Relaxed surfaces of ScSe2MgNaTe (R-3m)

Miller indices refer to the conventional cell with roughly a = 4.1 Å, c = 64.4 Å. A slab's termination, or an adsorbate's site, needn't be the most stable one. Unless it was free, the lattice is the bulk crystal's, which may come from another functional.

A (1 0 -1 10) slab (8 Mg, 8 Na, 8 Sc, 16 Se and 8 Te atoms), relaxed in r2SCAN:
48
Lattice="4.1025 0 0 0 24.5204 0 0 0 26.0002" pbc="T T F"
Te 2.051 22.691 7.79
Se 2.051 17.945 7.986
Na 0 20.405 7.987
Mg 0 16.535 8.211
Se 0 10.711 8.265
Te 2.051 2.124 8.417
Sc 0 0.06 8.51
Na 0 4.772 8.498
Se 2.051 6.878 8.697
Se 0 14.128 8.804
Sc 2.051 12.204 8.861
Mg 0 8.261 9.215
Mg 2.051 18.357 10.573
Se 0 19.788 10.981
Na 2.051 22.074 11
Te 0 24.392 11.314
Sc 2.051 1.978 11.391
Na 2.051 6.409 11.542
Se 2.051 12.38 11.468
Sc 0 14.188 11.547
Te 0 3.982 11.66
Se 2.051 16.016 11.719
Se 0 8.619 11.886
Mg 2.051 9.965 12.455
Mg 0 20.2 13.545
Se 2.051 21.546 14.114
Te 2.051 1.663 14.341
Se 0 14.149 14.282
Sc 2.051 15.977 14.453
Se 0 17.784 14.532
Na 0 23.755 14.458
Sc 0 3.667 14.609
Te 2.051 5.773 14.687
Na 0 8.091 15.001
Se 2.051 10.377 15.019
Mg 0 11.808 15.428
Mg 2.051 21.903 16.785
Sc 0 17.961 17.139
Se 2.051 16.037 17.197
Se 0 23.287 17.304
Na 2.051 0.872 17.502
Sc 2.051 5.584 17.491
Te 0 3.52 17.583
Se 2.051 19.453 17.735
Mg 2.051 13.629 17.789
Na 2.051 9.759 18.013
Se 0 12.22 18.014
Te 0 7.474 18.21

A (1 0 -1 13) slab (8 Mg, 8 Na, 8 Sc, 16 Se and 8 Te atoms), relaxed in r2SCAN with the first 20 atoms held:
48
Lattice="4.1025 0 0 -2.0513 26.4202 0 0 0 25.6093" pbc="T T F"
Mg 2.051 8.006 10.71
Te 0 1.823 10.771
Te 2.051 24.102 10.827
Sc 0 26.173 10.799
Mg 0 17.919 10.888
Na 0 21.688 11.1
Se 2.051 19.432 11.261
Se 0 12.164 12.101
Sc 2.051 13.998 12.243
Se 0 15.832 12.385
Se 2.051 8.564 13.225
Na 0 6.308 13.385
Mg 0 10.076 13.597
Sc 0 1.823 13.686
Te 2.051 3.894 13.659
Te 0 26.172 13.714
Mg 2.051 19.99 13.775
Na 2.051 23.758 13.988
Se 0 21.502 14.148
Se 2.051 14.234 14.988
Se 2.051 4.239 7.403
Na 0 1.971 7.559
Te 0 21.985 7.615
Te 0 25.986 7.755
Sc 2.051 23.934 8.041
Mg 0 5.43 8.06
Se 0 17.352 8.329
Na 2.051 19.784 8.252
Mg 2.051 15.973 8.651
Se 2.051 10.11 9.19
Se 2.051 13.611 9.4
Sc 0 11.739 9.575
Se 0 6.505 10.346
Na 2.051 4.167 10.515
Se 2.051 17.792 15.007
Sc 0 16.08 15.278
Mg 2.051 12.028 16.076
Se 0 10.585 16.157
Na 2.051 8.193 16.359
Sc 2.051 4.005 16.455
Te 0 1.957 16.679
Te 0 5.979 16.836
Mg 0 22.137 16.751
Se 2.051 23.642 16.944
Na 0 25.663 16.997
Sc 2.051 18.173 17.617
Se 0 16.267 17.803
Se 0 19.811 17.939

A (0001) slab (4 Mg, 4 Na, 4 Sc, 8 Se and 4 Te atoms), relaxed in r2SCAN with the first 14 atoms held:
24
Lattice="4.1025 0 0 0 7.1058 0 0 0 36.3707" pbc="T T F"
Te 0 0 12.969
Te 2.051 3.553 12.969
Na 0 2.369 15.09
Na 2.051 5.922 15.09
Se 2.051 1.184 17.017
Se 0 4.737 17.017
Mg 0 0 18.029
Mg 2.051 3.553 18.029
Se 0 0 20.598
Se 2.051 3.553 20.598
Sc 0 2.369 22.006
Sc 2.051 5.922 22.006
Se 2.051 1.184 23.413
Se 0 4.737 23.413
Na 0 0.028 7.944
Te 0 2.432 9.568
Te 2.051 5.858 9.576
Sc 2.051 1.197 11.241
Sc 0 4.726 11.304
Mg 2.051 1.109 25.966
Mg 0 4.793 25.999
Se 0 0.001 27.019
Se 2.051 3.532 26.962
Na 0 2.37 28.436

A (10-17) slab (8 Mg, 8 Na, 8 Sc, 16 Se and 8 Te atoms), relaxed in r2SCAN with the first 18 atoms held:
48
Lattice="4.1025 0 0 -2.0513 23.0156 0 0 0 27.8169" pbc="T T F"
Sc 0 16.617 11.588
Mg 2.051 12.481 11.916
Se 0 22.124 12.001
Se 2.051 18.357 12.186
Na 0 1.332 12.412
Te 2.051 3.737 12.752
Sc 0 5.749 13.245
Te 2.051 7.761 13.738
Na 0 10.166 14.079
Se 0 16.157 14.305
Se 2.051 12.39 14.49
Mg 0 22.033 14.575
Sc 2.051 17.897 14.902
Mg 0 13.76 15.23
Se 0 0.388 15.315
Se 0 19.637 15.5
Na 2.051 2.612 15.726
Te 0 5.017 16.067
Na 0 7.988 7.594
Se 2.051 9.843 7.845
Se 0 13.684 7.773
Mg 0 11.195 8.555
Sc 2.051 15.093 8.587
Mg 0 19.445 8.681
Se 2.051 20.861 8.716
Se 0 16.987 8.837
Na 2.051 0.163 9.134
Te 0 2.448 9.08
Sc 2.051 4.214 10.014
Te 0 6.287 10.166
Na 2.051 8.909 10.701
Se 0 11.15 11.167
Se 2.051 14.899 11.173
Mg 2.051 20.79 11.35
Sc 2.051 7.004 16.699
Te 0 9.068 17.045
Se 2.051 17.514 17.666
Se 0 13.669 17.829
Mg 0 0.4 17.997
Na 2.051 11.309 18.017
Mg 2.051 15.063 18.007
Sc 0 19.419 18.067
Se 2.051 1.751 18.568
Se 2.051 20.865 18.774
Na 0 3.759 19.137
Te 2.051 6.311 19.499
Sc 0 8.437 19.856
Te 2.051 10.11 20.837
